Relaxed crystal structures

RbCuF4 (I4/mcm), no spin, relaxed in r2SCAN:
{"group": "I4/mcm", "cell": {"a": 5.923, "c": 11.707}, "sites": [["Rb", "4a", 0, 0, 0.25], ["Cu", "4d", 0, 0.5, 0], ["F", "16l", 0.1486, 0.6486, 0.1051]]}

RbCuF4 (I4/mcm), relaxed in HSE06:
{"group": "I4/mcm", "cell": {"a": 5.257, "c": 12.804}, "sites": [["Rb", "4b", 0, 0.5, 0.25], ["Cu", "4c", 0, 0, 0], ["F", "8f", 0, 0, 0.1442], ["F", "8h", 0.1955, 0.6955, 0]]}

RbCu2F7 (P4/nbm), relaxed in r2SCAN:
{"group": "P4/nbm", "origin": 2, "cell": {"a": 5.202, "c": 9.998}, "sites": [["Rb", "2c", 0.75, 0.25, 0], ["Cu", "4g", 0.25, 0.25, 0.3133], ["F", "2b", 0.25, 0.25, 0.5], ["F", "4g", 0.25, 0.25, 0.1286], ["F", "8m", 0.0583, 0.9417, 0.3094]]}

RbCu2F7 (P2/c), relaxed in r2SCAN:
{"group": "P2/c", "cell": {"a": 9.885, "b": 5.142, "c": 5.195, "beta": 91.46}, "sites": [["Rb", "2e", 0, 0.7238, 0.25], ["Cu", "4g", 0.317, 0.2493, 0.2571], ["F", "2f", 0.5, 0.3411, 0.25], ["F", "4g", 0.1331, 0.1915, 0.2614], ["F", "4g", 0.3468, 0.9463, 0.0608], ["F", "4g", 0.2816, 0.5523, 0.4547]]}

RbMn2CuAs2 (P4/nmm), relaxed in r2SCAN:
{"group": "P4/nmm", "origin": 2, "cell": {"a": 4.263, "c": 14.203}, "sites": [["Cu", "2a", 0.75, 0.25, 0], ["Mn", "4f", 0.75, 0.25, 0.1982], ["As", "2c", 0.25, 0.25, 0.0957], ["As", "2c", 0.25, 0.25, 0.6999], ["Rb", "2c", 0.25, 0.25, 0.4092]]}

RbMn2CuSb2 (P4/nmm), relaxed in r2SCAN:
{"group": "P4/nmm", "origin": 2, "cell": {"a": 4.597, "c": 14.59}, "sites": [["Cu", "2a", 0.75, 0.25, 0], ["Mn", "4f", 0.75, 0.25, 0.2004], ["Sb", "2c", 0.25, 0.25, 0.0938], ["Sb", "2c", 0.25, 0.25, 0.6922], ["Rb", "2c", 0.25, 0.25, 0.4111]]}

RbCuF4 (Cmcm), relaxed in r2SCAN:
{"group": "Cmcm", "cell": {"a": 3.839, "b": 12.852, "c": 7.614}, "sites": [["Rb", "4c", 0, 0.6981, 0.25], ["Cu", "4a", 0, 0, 0], ["F", "4b", 0, 0.5, 0], ["F", "4c", 0, 0.0102, 0.25], ["F", "8f", 0, 0.1427, 0.9933]]}

RbCuF4 (P-62m), relaxed in r2SCAN:
{"group": "P-62m", "cell": {"a": 9.101, "c": 3.799}, "sites": [["Rb", "3g", 0.5754, 0, 0.5], ["Cu", "3f", 0.2322, 0, 0], ["F", "3g", 0.2307, 0, 0.5], ["F", "3f", 0.8239, 0, 0], ["F", "6j", 0.4563, 0.1681, 0]]}
